Relaxed point defects in Cu2MgSiTeSe3 (Cm)

Each is one defect in a periodic cell, named by the atoms that it adds and removes. Nearby atoms may have rearranged, and its site needn't be the most stable one. Unless it was free, the lattice is the bulk crystal's, which may come from another functional.

Te in place of one Cu atom (Cu11Mg6Se18Si6Te7, charge +2, atomic moments summing to 0.7 μB), loosely relaxed in r2SCAN:
48
Lattice="4.0252 -8.1807 -5.5381 4.1959 -8.1807 5.5482 -8.2211 -8.1807 -0.01" pbc="T T T"
Se 1.908 -10.039 -4.261
Se -1.869 -13.995 -4.039
Mg 2.123 -12.296 -2.968
Mg -1.985 -16.37 -2.874
Si -2.129 -12.086 -2.776
Si 1.851 -8.27 -2.772
Se 4.214 -12.276 -1.465
Te -0.173 -20.422 -1.385
Se 0.134 -16.335 -1.421
Te 3.948 -16.346 -1.415
Se -3.987 -12.208 -1.444
Se 0.053 -8.204 -1.372
Te -0.112 -12.204 -1.313
Te 3.9 -8.151 -1.344
Te -4.464 -8.125 -1.333
Te -0.166 -4.113 -1.342
Cu 0.122 -18.289 -0.052
Cu -4.058 -14.161 -0.057
Cu 4.17 -10.334 -0.053
Cu 4.086 -18.48 -0.02
Cu 0.054 -14.382 -0.001
Cu 4.039 -14.204 -0.034
Cu -4.125 -10.278 -0.014
Cu 0.043 -6.255 0.045
Cu -4.032 -5.946 -0.031
Cu -0.011 -10.099 0.118
Cu -0.023 -1.864 0.072
Te 0.14 -23.402 0.228
Se -1.974 -18.227 1.132
Se -2.04 -14.496 1.197
Se 2.098 -10.5 1.187
Se -2.034 -6.341 1.242
Se 2.107 -5.833 1.202
Se 2.096 -18.489 1.318
Se 2.066 -14.142 1.324
Se -6.161 -10.38 1.279
Se -2.103 -10.018 1.277
Se 6.003 -14.529 1.374
Mg 1.912 -8.155 2.233
Si -2.096 -16.388 2.494
Mg -1.884 -20.329 2.625
Mg -1.911 -12.277 2.561
Mg 2.097 -16.314 2.726
Si 2.016 -12.258 2.678
Si -2.115 -8.171 2.666
Si 2.005 -4.054 2.669
Se 4.107 -8.628 3.589
Se 0.185 -12.23 4.071

Te in place of one Mg atom (Cu12Mg5Se18Si6Te7, charge +1, atomic moments summing to 0.7 μB), loosely relaxed in r2SCAN:
48
Lattice="4.0252 -8.1807 -5.5381 4.1959 -8.1807 5.5482 -8.2211 -8.1807 -0.01" pbc="T T T"
Se -2.182 -13.868 -4.386
Se 1.924 -10.039 -4.261
Te -1.559 -16.324 -3.188
Mg 2.122 -12.268 -2.951
Si 1.869 -8.189 -2.871
Si -2.211 -12.147 -2.839
Te -0.182 -20.445 -1.402
Te 4.013 -16.361 -1.372
Se -4.018 -12.286 -1.435
Te -0.181 -12.271 -1.378
Se 4.203 -12.315 -1.429
Te -4.291 -8.182 -1.375
Se 0.076 -8.201 -1.427
Te 3.888 -8.199 -1.389
Te -0.177 -4.103 -1.379
Se 0.311 -16.363 -1.289
Cu -0.041 -22.584 -0.012
Cu 4.088 -18.504 -0.003
Cu -4.133 -14.275 -0.037
Cu 4.109 -14.235 0.02
Cu -4.137 -10.343 -0.008
Cu 4.088 -10.319 -0.04
Cu -0.039 -10.135 0.005
Cu -0.029 -6.256 -0.013
Cu -4.111 -6.008 -0.027
Cu -0.059 -1.971 -0.005
Cu -0.054 -18.336 0.055
Cu -0.015 -14.383 0.063
Se -6.226 -10.636 1.171
Se 2.042 -10.435 1.235
Se 2.036 -18.518 1.27
Se -2.107 -18.216 1.287
Se -2.086 -14.536 1.266
Se 6.148 -14.516 1.29
Se 2.049 -14.111 1.279
Se -2.089 -10.036 1.28
Se -2.072 -6.33 1.267
Se 2.031 -6.028 1.251
Mg -1.91 -20.462 2.591
Mg 2.191 -16.309 2.618
Mg -1.896 -12.294 2.572
Si -1.98 -8.18 2.643
Mg 2.261 -8.239 2.57
Si -2.11 -16.367 2.685
Si 2.016 -12.255 2.662
Si 1.977 -4.218 2.687
Se -3.918 -16.372 4.123
Se 0.197 -12.255 4.076

Te in place of one Si atom (Cu12Mg6Se18Si5Te7, charge +2), relaxed in r2SCAN:
48
Lattice="4.0252 -8.1807 -5.5381 4.1959 -8.1807 5.5482 -8.2211 -8.1807 -0.01" pbc="T T T"
Se -2.068 -14.179 -4.255
Se 1.977 -9.988 -4.318
Mg 2.153 -12.191 -3.003
Mg -2.018 -16.394 -2.862
Te 1.752 -16.3 -2.892
Si -2.171 -12.336 -2.865
Si 1.922 -8.166 -2.907
Se -4.009 -12.349 -1.48
Se 4.218 -12.268 -1.462
Se 0.113 -8.195 -1.494
Te -0.144 -20.457 -1.371
Te -0.122 -12.384 -1.382
Te -4.303 -8.181 -1.393
Te 3.892 -8.19 -1.375
Te -0.184 -3.991 -1.368
Te 3.992 -16.336 -1.21
Se -0.125 -16.453 -1.038
Cu 0.165 -6.181 -0.151
Cu -4.083 -10.395 -0.1
Cu 0.135 -10.197 -0.128
Cu -4.084 -5.967 -0.095
Cu 0.081 -22.585 0.023
Cu 4.108 -18.53 0.04
Cu -4.141 -14.24 -0.013
Cu 4.14 -14.145 0.044
Cu 4.089 -10.338 -0.034
Cu 0.066 -1.901 0.054
Cu -0.098 -18.453 0.207
Cu -0.028 -14.419 0.159
Se -1.928 -6.037 0.901
Se -1.966 -10.2 0.951
Se 6.204 -14.512 1.231
Se 2.062 -18.661 1.317
Se -2.179 -18.261 1.337
Se -2.136 -14.551 1.279
Se 2.072 -14.099 1.318
Se -6.095 -10.409 1.269
Se 2.079 -10.399 1.278
Se 2.067 -5.93 1.293
Mg -1.947 -12.294 2.504
Mg -1.899 -20.518 2.588
Mg 2.175 -16.383 2.59
Mg 2.224 -8.164 2.605
Si -2.138 -16.373 2.702
Si 1.973 -12.241 2.675
Si 2.03 -4.072 2.683
Se 0.122 -12.211 4.03
Se -3.931 -16.35 4.134

Te in place of one Si atom (Cu12Mg6Se18Si5Te7, charge +1, atomic moments summing to 0.8 μB), loosely relaxed in r2SCAN:
48
Lattice="4.0252 -8.1807 -5.5381 4.1959 -8.1807 5.5482 -8.2211 -8.1807 -0.01" pbc="T T T"
Se -2.077 -14.185 -4.264
Se 1.98 -9.987 -4.307
Mg 2.171 -12.183 -2.997
Mg -2.001 -16.393 -2.862
Si -2.157 -12.342 -2.868
Si 1.925 -8.161 -2.903
Se -4.001 -12.362 -1.489
Se 0.114 -8.196 -1.491
Te -0.147 -20.452 -1.366
Te -0.103 -12.396 -1.415
Se 4.226 -12.265 -1.446
Te -4.295 -8.183 -1.388
Te 3.903 -8.196 -1.377
Te -0.144 -3.991 -1.413
Te 3.974 -16.331 -1.223
Se -0.143 -16.425 -1.037
Cu 0.118 -10.21 -0.152
Cu 0.138 -6.175 -0.164
Cu -4.096 -10.403 -0.108
Cu -4.091 -5.966 -0.098
Cu 0.071 -22.587 0.019
Cu 4.108 -18.52 0.042
Cu -4.151 -14.248 -0.007
Cu 4.086 -10.336 -0.012
Cu 4.135 -14.15 0.054
Cu 0.062 -1.913 0.052
Cu -0.078 -18.44 0.198
Cu -0.036 -14.394 0.18
Se -1.973 -10.3 0.949
Se -1.942 -5.989 0.929
Se 6.203 -14.504 1.244
Se 2.063 -18.661 1.318
Se -2.161 -18.248 1.339
Se -2.143 -14.549 1.299
Se 2.066 -14.091 1.325
Se -6.101 -10.412 1.27
Se 2.058 -10.389 1.273
Se 2.05 -5.937 1.293
Mg -1.933 -12.312 2.531
Mg -1.88 -20.494 2.567
Mg 2.183 -16.38 2.586
Mg 2.206 -8.167 2.619
Te -2.297 -8.13 2.614
Si -2.137 -16.376 2.706
Si 1.994 -12.225 2.678
Si 2.03 -4.078 2.684
Se 0.143 -12.204 4.039
Se -3.933 -16.355 4.134

Cu in place of one Se atom (Cu13Mg6Se17Si6Te6, charge +1), relaxed in r2SCAN:
48
Lattice="4.0252 -8.1807 -5.5381 4.1959 -8.1807 5.5482 -8.2211 -8.1807 -0.01" pbc="T T T"
Cu -2.297 -13.807 -4.738
Se 1.947 -9.999 -4.261
Mg -1.934 -16.199 -3.28
Si -2.178 -12.306 -2.995
Mg 2.16 -12.228 -2.924
Si 1.965 -8.161 -2.858
Te -4.148 -16.306 -1.509
Se 0.022 -16.324 -1.546
Se -3.961 -12.259 -1.502
Te 3.904 -16.315 -1.364
Te -0.178 -12.266 -1.431
Se 4.257 -12.252 -1.404
Se 0.177 -8.19 -1.396
Te -0.147 -4.104 -1.376
Te -0.088 -20.41 -1.308
Te -4.378 -8.181 -1.277
Cu -0.274 -22.681 -0.224
Cu -4.116 -14.197 -0.063
Cu -4.013 -6.032 -0.069
Cu 4.051 -18.447 0.039
Cu -0.008 -18.194 0
Cu -0.013 -14.401 -0.038
Cu 4.084 -14.181 0.036
Cu -4.083 -10.377 -0.002
Cu 0.018 -10.157 -0.001
Cu 4.133 -10.249 -0.039
Cu 0.028 -6.233 0.015
Cu 0.004 -2.02 0.085
Se 2.077 -10.431 1.25
Se 2.02 -18.503 1.305
Se -2.064 -18.148 1.278
Se -2.065 -14.472 1.261
Se 6.145 -14.466 1.31
Se 2.016 -14.13 1.305
Se -6.122 -10.468 1.266
Se -2.041 -10.005 1.258
Se -2.04 -6.296 1.279
Se 2.088 -5.944 1.295
Mg -1.881 -20.386 2.598
Mg -1.866 -12.242 2.566
Mg 2.156 -8.199 2.587
Si -2.145 -16.305 2.655
Mg 2.227 -16.308 2.718
Si 2.036 -12.263 2.679
Si -2.125 -8.159 2.665
Si 2.041 -4.111 2.708
Se -3.948 -16.46 4.115
Se 0.197 -12.219 4.123

Cu in place of one Se atom (Cu13Mg6Se17Si6Te6, charge -1), relaxed in r2SCAN:
48
Lattice="4.0252 -8.1807 -5.5381 4.1959 -8.1807 5.5482 -8.2211 -8.1807 -0.01" pbc="T T T"
Se 2.005 -10.096 -4.254
Se -2.056 -14.296 -4.149
Mg 2.12 -12.381 -2.957
Si -2.113 -12.394 -2.851
Si 2.012 -8.214 -2.904
Si 6.075 -12.186 -2.817
Mg -1.278 -16.367 -2.385
Se 0.134 -8.265 -1.565
Se -3.985 -12.332 -1.473
Te 3.708 -16.364 -1.382
Se 4.22 -12.273 -1.426
Te -4.291 -8.184 -1.426
Te 4.061 -8.177 -1.429
Te -0.106 -4.012 -1.39
Te -0.127 -12.642 -1.31
Te -0.172 -20.151 -1.225
Cu 1.116 -16.378 -1.205
Cu 0.131 -10.3 -0.225
Cu 0.18 -6.261 -0.205
Cu -4.115 -10.361 -0.056
Cu 4.129 -18.465 0.035
Cu -4.151 -14.255 -0.007
Cu 4.09 -14.244 0.005
Cu 4.043 -10.29 -0.021
Cu -4.104 -6.03 -0.028
Cu 0.087 -22.4 0.079
Cu 0.108 -1.9 0.095
Cu -0.257 -17.657 0.162
Cu -0.223 -15.08 0.197
Se -1.947 -10.119 1.018
Se -1.906 -6.283 1.001
Se 6.173 -14.534 1.246
Se 2.038 -18.743 1.28
Se 2 -14.038 1.276
Se 2.032 -10.337 1.303
Se 2.068 -5.892 1.342
Se -2.217 -18.179 1.406
Se -2.183 -14.449 1.426
Se -6.061 -10.289 1.395
Si -2.428 -8.183 2.196
Mg 2.136 -16.394 2.376
Mg -1.858 -20.49 2.564
Si 2.03 -12.207 2.685
Mg -1.938 -12.144 2.66
Mg 2.091 -8.123 2.703
Si -2.216 -16.318 2.782
Se 0.204 -12.235 4.104
Se -4.001 -16.266 4.231

Cu in place of one Se atom (Cu13Mg6Se17Si6Te6, charge -3), loosely relaxed in r2SCAN:
48
Lattice="4.0252 -8.1807 -5.5381 4.1959 -8.1807 5.5482 -8.2211 -8.1807 -0.01" pbc="T T T"
Se -2.06 -14.24 -4.304
Se 1.968 -10.122 -4.143
Si -1.99 -12.382 -2.9
Mg 2.13 -12.402 -2.863
Mg -1.622 -16.373 -2.769
Mg -6 -12.371 -2.822
Si 1.858 -8.226 -2.77
Te 4.169 -16.357 -1.481
Se -3.847 -12.3 -1.467
Se 4.301 -12.261 -1.461
Se -0.002 -8.316 -1.497
Te -4.102 -8.182 -1.504
Te 4.065 -8.166 -1.492
Cu 0.497 -16.509 -1.358
Te -0.096 -4.06 -1.289
Te -0.218 -19.977 -1.186
Te -0.109 -12.767 -1.222
Cu -1.21 -17.561 -0.266
Cu -1.018 -15.128 -0.283
Cu 0.133 -10.336 -0.154
Cu -4.002 -14.269 -0.059
Cu 4.224 -10.253 -0.079
Cu 0.126 -6.354 -0.114
Cu 4.18 -18.448 0.001
Cu 4.134 -14.251 -0.03
Cu -3.961 -10.305 -0.044
Cu -3.977 -6.071 -0.021
Cu -0.013 -22.277 0.103
Cu -0.008 -1.901 0.108
Se 2.152 -18.78 1.239
Se 2.116 -14.002 1.236
Se 2.144 -10.372 1.233
Se -6.066 -10.346 1.21
Se -1.872 -10.109 1.198
Se -1.882 -6.349 1.214
Mg 0.944 -16.418 1.282
Se 2.152 -5.863 1.255
Se 6.137 -14.505 1.352
Se -2.246 -14.401 1.632
Se -2.328 -18.207 1.685
Mg 2.383 -8.124 2.522
Si -6.12 -12.171 2.644
Si 2.154 -12.241 2.635
Si -2.033 -8.224 2.628
Mg -1.871 -12.079 2.839
Si -2.174 -16.288 2.974
Se 0.349 -12.259 4.114
Se -4.001 -16.215 4.347

Cu in place of one Se atom (Cu13Mg6Se17Si6Te6, charge -2, atomic moments summing to 0.4 μB), relaxed in r2SCAN:
48
Lattice="4.0252 -8.1807 -5.5381 4.1959 -8.1807 5.5482 -8.2211 -8.1807 -0.01" pbc="T T T"
Se -2.045 -14.215 -4.29
Se 2.008 -10.125 -4.151
Si -2.031 -12.356 -2.894
Mg 2.14 -12.413 -2.873
Mg -1.636 -16.358 -2.776
Mg -6.02 -12.391 -2.835
Si 1.914 -8.238 -2.788
Te 4.059 -16.368 -1.451
Te -4.14 -16.341 -1.46
Se -3.875 -12.301 -1.465
Se 0.077 -8.313 -1.5
Te -4.174 -8.175 -1.475
Cu 0.509 -16.466 -1.401
Se 4.298 -12.26 -1.438
Te -0.13 -12.726 -1.253
Te -0.105 -4.069 -1.315
Te -0.216 -20.007 -1.181
Cu -0.98 -15.102 -0.255
Cu -1.138 -17.571 -0.248
Cu 0.16 -10.329 -0.167
Cu 0.176 -6.349 -0.136
Cu 4.222 -18.466 0.004
Cu -4.018 -14.247 -0.024
Cu 4.16 -14.25 -0.025
Cu -3.985 -10.314 -0.048
Cu 4.21 -10.262 -0.041
Cu -3.979 -6.051 -0.026
Cu 0.011 -22.297 0.105
Cu 0.027 -1.918 0.095
Se -1.876 -10.096 1.142
Se 2.121 -14.036 1.228
Se -6.058 -10.346 1.238
Se -1.864 -6.337 1.155
Se 2.183 -18.752 1.253
Se 6.164 -14.536 1.342
Se 2.132 -10.391 1.254
Se 2.145 -5.874 1.291
Mg 0.924 -16.421 1.364
Se -2.237 -14.395 1.629
Se -2.302 -18.211 1.666
Si -2.057 -8.209 2.534
Si 2.126 -12.267 2.635
Mg 2.299 -8.147 2.567
Si -6.127 -12.179 2.664
Mg -1.881 -12.052 2.81
Si -2.218 -16.291 2.963
Se 0.327 -12.258 4.102
Se -4.027 -16.224 4.341

Cu in place of one Te atom (Cu13Mg6Se18Si6Te5, charge -1), loosely relaxed in r2SCAN:
48
Lattice="4.0252 -8.1807 -5.5381 4.1959 -8.1807 5.5482 -8.2211 -8.1807 -0.01" pbc="T T T"
Se 1.891 -10.053 -4.437
Se -2.199 -14.237 -4.155
Si 2.093 -8.155 -3.12
Mg 2.173 -12.205 -2.987
Si -2.208 -12.32 -2.857
Mg -2.512 -16.357 -2.47
Se 0.038 -16.367 -1.47
Te 3.963 -16.307 -1.515
Se 4.241 -12.013 -1.453
Se 0.268 -8.184 -1.509
Te -0.141 -20.433 -1.432
Se -3.974 -12.492 -1.38
Te -0.141 -12.275 -1.406
Te -0.129 -4.095 -1.41
Te -4.181 -8.233 -1.321
Cu 3.346 -8.195 -1.33
Cu 4.039 -18.465 -0.151
Cu 4.029 -14.078 -0.227
Cu -0.01 -10.098 -0.064
Cu -0.004 -6.265 -0.056
Cu 0.022 -22.572 -0.019
Cu 0.031 -18.302 -0.031
Cu 0.072 -14.429 -0.032
Cu -4.181 -10.455 -0.034
Cu -4.17 -6.071 0.045
Cu 0.015 -1.936 -0.02
Cu -4.044 -15.1 0.419
Cu 4.174 -9.434 0.451
Se 6.085 -14.459 1.079
Se 2.079 -10.503 1.203
Se -2.07 -10.015 1.227
Se -2.056 -6.292 1.249
Se 2.079 -5.85 1.205
Se 2.064 -18.647 1.267
Se -1.921 -14.535 1.341
Se 2.103 -14.195 1.265
Se -6.195 -10.268 1.347
Se -1.945 -18.246 1.377
Mg 2.331 -8.178 2.356
Mg -1.827 -20.566 2.604
Mg 2.308 -16.421 2.626
Si 2.039 -12.323 2.645
Mg -1.872 -12.229 2.563
Si -2.163 -8.158 2.627
Si 1.994 -4.006 2.645
Si -1.987 -16.379 2.739
Se -3.879 -16.356 4.067
Se 0.203 -12.326 4.078

Cu in place of one Te atom (Cu13Mg6Se18Si6Te5, charge -3), loosely relaxed in r2SCAN:
48
Lattice="4.0252 -8.1807 -5.5381 4.1959 -8.1807 5.5482 -8.2211 -8.1807 -0.01" pbc="T T T"
Se 1.904 -9.981 -4.25
Se -2.251 -14.308 -4.073
Mg 2.144 -12.178 -2.932
Si -2.221 -12.354 -2.848
Si 1.861 -8.084 -2.78
Mg 2.047 -4.224 -2.768
Mg -2.495 -16.342 -2.238
Se -0.221 -8.077 -1.666
Se 4.327 -12.136 -1.504
Te -0.126 -20.506 -1.448
Se 0.126 -16.414 -1.436
Te 4.045 -16.402 -1.42
Te -0.187 -12.259 -1.363
Te -0.287 -4.043 -1.36
Se -3.989 -12.481 -1.336
Te -4.228 -8.257 -1.302
Cu 3.372 -8.357 -1.211
Cu -3.67 -14.705 -0.25
Cu -0.003 -9.957 -0.171
Cu 4.734 -9.975 -0.237
Cu 4.093 -14.143 -0.133
Cu -0.037 -6.248 -0.072
Cu -0.031 -22.617 0.034
Cu 4.107 -18.579 -0.021
Cu 0.037 -18.367 -0.044
Cu 0.086 -14.457 -0.018
Cu -4.122 -10.446 0.043
Cu -0.008 -1.951 0.067
Cu -4.194 -6.2 0.245
Se 2.34 -9.789 0.48
Se 2.154 -5.891 1.089
Se 6.082 -14.443 1.226
Se 2.08 -14.011 1.21
Se 2.04 -18.7 1.276
Se -1.989 -10.064 1.283
Se -1.91 -14.574 1.373
Se -6.152 -10.283 1.359
Se -2.03 -6.332 1.357
Se -1.877 -18.315 1.453
Mg 1.993 -16.285 2.336
Mg 2.267 -8.157 2.355
Si 2.065 -4.073 2.543
Si 1.761 -11.97 2.606
Mg -1.782 -12.282 2.669
Si -2.069 -8.214 2.703
Si -2.046 -16.411 2.774
Se -3.951 -16.387 4.072
Se 0.104 -12.491 4.327

Cu in place of one Te atom (Cu13Mg6Se18Si6Te5, charge -2, atomic moments summing to 0.5 μB), relaxed in r2SCAN:
48
Lattice="4.0252 -8.1807 -5.5381 4.1959 -8.1807 5.5482 -8.2211 -8.1807 -0.01" pbc="T T T"
Se 1.877 -10.035 -4.388
Se -2.211 -14.26 -4.141
Mg 2.156 -12.192 -2.976
Si 1.946 -8.165 -2.967
Mg -6.055 -12.407 -2.896
Si -2.213 -12.333 -2.867
Mg -2.413 -16.346 -2.358
Se 0.001 -8.182 -1.568
Se 0.12 -16.378 -1.458
Te 4.058 -16.317 -1.548
Se 4.235 -12.027 -1.467
Te -0.177 -20.466 -1.433
Se -3.969 -12.481 -1.372
Te -0.157 -12.267 -1.401
Cu 3.429 -8.172 -1.376
Te -0.184 -4.084 -1.405
Te -4.202 -8.232 -1.295
Cu 4.07 -18.472 -0.162
Cu 4.06 -14.097 -0.231
Cu 0.024 -10.068 -0.064
Cu -0.009 -6.279 -0.073
Cu -0.015 -22.596 0.013
Cu 0.02 -18.324 -0.05
Cu 0.069 -14.427 -0.047
Cu -4.173 -10.456 -0.012
Cu -0.004 -1.934 0.004
Cu -4.181 -6.08 0.099
Cu -3.946 -15.08 0.351
Cu 4.283 -9.377 0.394
Se 6.061 -14.479 1.143
Se 2.141 -10.451 1.126
Se 2.106 -5.837 1.137
Se 2.06 -18.687 1.224
Se 2.103 -14.19 1.223
Se -6.184 -10.239 1.349
Se -2.044 -10.028 1.251
Se -2.046 -6.293 1.273
Se -1.913 -18.258 1.416
Se -1.884 -14.529 1.387
Mg 2.421 -8.152 2.238
Mg 2.142 -16.429 2.505
Si 1.992 -12.295 2.596
Mg -1.877 -12.228 2.618
Si -2.089 -8.166 2.642
Si 1.971 -4.001 2.603
Si -2.005 -16.382 2.77
Se -3.905 -16.361 4.074
Se 0.19 -12.359 4.111

Cu in place of one Mg atom (Cu13Mg5Se18Si6Te6, charge -1), loosely relaxed in r2SCAN:
48
Lattice="4.0252 -8.1807 -5.5381 4.1959 -8.1807 5.5482 -8.2211 -8.1807 -0.01" pbc="T T T"
Se 1.972 -10.033 -4.27
Se -2.146 -14.253 -4.196
Mg 2.129 -12.281 -2.956
Cu -2.03 -16.371 -2.892
Si -2.186 -12.346 -2.897
Si 1.979 -8.183 -2.856
Se -0.003 -16.375 -1.509
Se -4.004 -12.29 -1.457
Se 0.13 -8.185 -1.453
Te -0.165 -20.454 -1.374
Te 3.914 -16.365 -1.39
Te -0.166 -12.282 -1.383
Se 4.226 -12.265 -1.446
Te -4.262 -8.179 -1.405
Te 4.038 -8.177 -1.43
Te -0.163 -4.081 -1.38
Cu 0.044 -22.596 0.015
Cu 4.112 -18.507 0.002
Cu 0.001 -18.274 -0.026
Cu 0.011 -14.465 -0.034
Cu -4.132 -14.247 -0.02
Cu 4.115 -14.218 -0.01
Cu -4.15 -10.337 -0.014
Cu 4.097 -10.288 -0.019
Cu -0.021 -10.127 -0.009
Cu -0.011 -6.235 -0.002
Cu -4.165 -6.038 0.016
Cu 0.043 -1.943 0.024
Se 2.052 -18.653 1.257
Se -2.064 -18.216 1.267
Se -2.054 -14.517 1.256
Se 6.174 -14.526 1.264
Se 2.053 -14.128 1.272
Se 2.049 -10.417 1.261
Se -6.15 -10.305 1.323
Se -2.079 -10.032 1.265
Se -2.073 -6.34 1.26
Se 2.041 -5.902 1.27
Mg -1.891 -20.468 2.573
Mg 2.23 -16.4 2.563
Mg -1.905 -12.275 2.579
Mg 2.202 -8.158 2.571
Si 2.018 -4.018 2.649
Si -2.095 -16.362 2.66
Si 2.01 -12.27 2.669
Si -2.173 -8.185 2.68
Se -3.918 -16.368 4.079
Se 0.192 -12.288 4.098

Cu in place of one Si atom (Cu13Mg6Se18Si5Te6, charge -3), loosely relaxed in r2SCAN:
48
Lattice="4.0252 -8.1807 -5.5381 4.1959 -8.1807 5.5482 -8.2211 -8.1807 -0.01" pbc="T T T"
Se -2.105 -14.166 -4.302
Se 2.009 -10.068 -4.207
Mg 2.153 -12.388 -3.019
Mg -1.84 -16.381 -2.891
Si -2.139 -12.318 -2.893
Si 1.938 -8.194 -2.856
Se -3.995 -12.339 -1.506
Se 0.101 -8.182 -1.459
Te -0.156 -20.444 -1.364
Te 3.913 -16.35 -1.366
Te -0.123 -12.307 -1.405
Se 4.233 -12.283 -1.428
Te -4.251 -8.199 -1.403
Te 3.981 -8.184 -1.399
Te -0.142 -4.057 -1.428
Se 0.039 -16.358 -1.306
Cu -4.052 -5.992 -0.067
Cu 0.017 -22.589 0.01
Cu 4.181 -18.436 0.008
Cu -0.022 -18.294 0.032
Cu -0.08 -14.422 0.043
Cu 4.125 -14.264 0.013
Cu -4.147 -14.239 0.006
Cu -4.066 -10.396 -0.047
Cu 4.095 -10.323 -0.001
Cu -0.078 -10.153 -0.027
Cu -0.051 -6.2 -0.024
Cu 0.014 -1.955 0.021
Se 2.083 -18.659 1.243
Se 2.032 -10.373 1.248
Se -2.093 -10.102 1.216
Se -2.069 -6.273 1.197
Se -2.096 -18.212 1.306
Se -2.118 -14.488 1.337
Se 6.194 -14.517 1.3
Se 2.038 -14.068 1.263
Se -6.135 -10.434 1.257
Se 2.024 -5.956 1.289
Mg 2.233 -16.368 2.498
Mg -1.897 -12.182 2.516
Mg -1.884 -20.456 2.556
Si -2.095 -16.356 2.69
Si 2.002 -12.219 2.656
Cu -2.204 -8.181 2.656
Mg 2.123 -8.182 2.726
Si 2.021 -4.096 2.681
Se -3.909 -16.372 4.123
Se 0.185 -12.218 4.063

Cu in place of one Si atom (Cu13Mg6Se18Si5Te6, charge -2, atomic moments summing to 0.8 μB), loosely relaxed in r2SCAN:
48
Lattice="4.0252 -8.1807 -5.5381 4.1959 -8.1807 5.5482 -8.2211 -8.1807 -0.01" pbc="T T T"
Se -2.108 -14.163 -4.285
Se 1.995 -10.039 -4.256
Mg 2.141 -12.345 -3.035
Mg -1.855 -16.378 -2.879
Si -2.141 -12.312 -2.88
Si 1.923 -8.183 -2.874
Se -3.99 -12.326 -1.486
Se 0.104 -8.182 -1.462
Te -0.168 -20.443 -1.352
Te 3.883 -16.348 -1.378
Te -0.12 -12.315 -1.407
Se 4.218 -12.274 -1.445
Te -4.271 -8.198 -1.385
Te 3.964 -8.183 -1.41
Te -0.126 -4.056 -1.432
Se 0.061 -16.362 -1.301
Cu 0.025 -22.591 0.015
Cu 4.166 -18.436 -0.011
Cu -0.014 -18.292 0.047
Cu -0.073 -14.428 0.049
Cu 4.107 -14.251 -0.003
Cu -4.143 -14.245 -0.002
Cu -4.041 -10.385 -0.018
Cu 4.099 -10.321 -0.004
Cu -0.055 -10.158 -0.046
Cu -0.04 -6.2 -0.039
Cu -4.053 -6.002 -0.038
Cu 0.037 -1.958 0.026
Se 2.039 -10.39 1.243
Se -2.036 -10.125 1.239
Se -2.039 -6.266 1.207
Se 2.078 -18.651 1.26
Se -2.096 -18.204 1.303
Se -2.116 -14.5 1.332
Se 6.172 -14.515 1.262
Se 2.032 -14.081 1.276
Se -6.12 -10.429 1.267
Se 2.029 -5.948 1.277
Mg -1.874 -20.453 2.546
Mg 2.21 -16.369 2.537
Mg -1.898 -12.222 2.553
Cu -2.223 -8.186 2.628
Si -2.12 -16.359 2.697
Si 2.017 -12.226 2.661
Mg 2.121 -8.183 2.669
Si 2.02 -4.099 2.681
Se -3.938 -16.372 4.122
Se 0.204 -12.236 4.081

Mg in place of one Se atom (Cu12Mg7Se17Si6Te6, charge +2), loosely relaxed in r2SCAN:
48
Lattice="4.0252 -8.1807 -5.5381 4.1959 -8.1807 5.5482 -8.2211 -8.1807 -0.01" pbc="T T T"
Mg -2.128 -14.185 -4.998
Se 1.928 -10.022 -4.264
Si -2.191 -12.318 -3.021
Mg 2.13 -12.202 -2.859
Si 1.908 -8.195 -2.873
Mg -1.975 -17.709 -1.86
Se 0.08 -16.239 -1.465
Se -3.971 -12.194 -1.499
Te 3.988 -8.006 -1.494
Te -0.071 -20.42 -1.392
Te 3.918 -16.303 -1.359
Te -0.21 -12.249 -1.409
Se 4.294 -12.245 -1.403
Se 0.121 -8.179 -1.423
Te -0.142 -4.076 -1.37
Te -4.456 -8.144 -1.188
Cu -0.485 -22.67 -0.357
Cu -3.583 -5.969 -0.373
Cu 4.145 -10.172 -0.093
Cu 0.043 -18.208 -0.028
Cu 0.001 -14.32 0.041
Cu 4.082 -14.17 0.036
Cu -4.119 -14.084 -0.047
Cu 0.022 -10.131 -0.017
Cu -0.013 -6.232 -0.017
Cu 4.022 -18.426 0.06
Cu -4.102 -10.374 0.067
Cu -0.011 -2.019 0.118
Se -2.084 -14.472 1.232
Se 2.101 -10.423 1.197
Se -2.045 -9.944 1.233
Se 2.066 -6.069 1.25
Se 2.008 -18.478 1.336
Se -2.052 -18.143 1.265
Se 6.112 -14.469 1.325
Se 2.034 -14.11 1.321
Se -6.145 -10.547 1.325
Se -2.003 -6.259 1.337
Mg -1.823 -12.202 2.442
Mg -1.877 -20.405 2.609
Si -2.159 -16.273 2.648
Si 2.07 -12.224 2.644
Mg 2.147 -8.27 2.605
Si 2.017 -4.264 2.622
Mg 2.16 -16.292 2.732
Si -2.119 -8.158 2.689
Se -3.953 -16.471 4.134
Se 0.206 -12.132 4.057
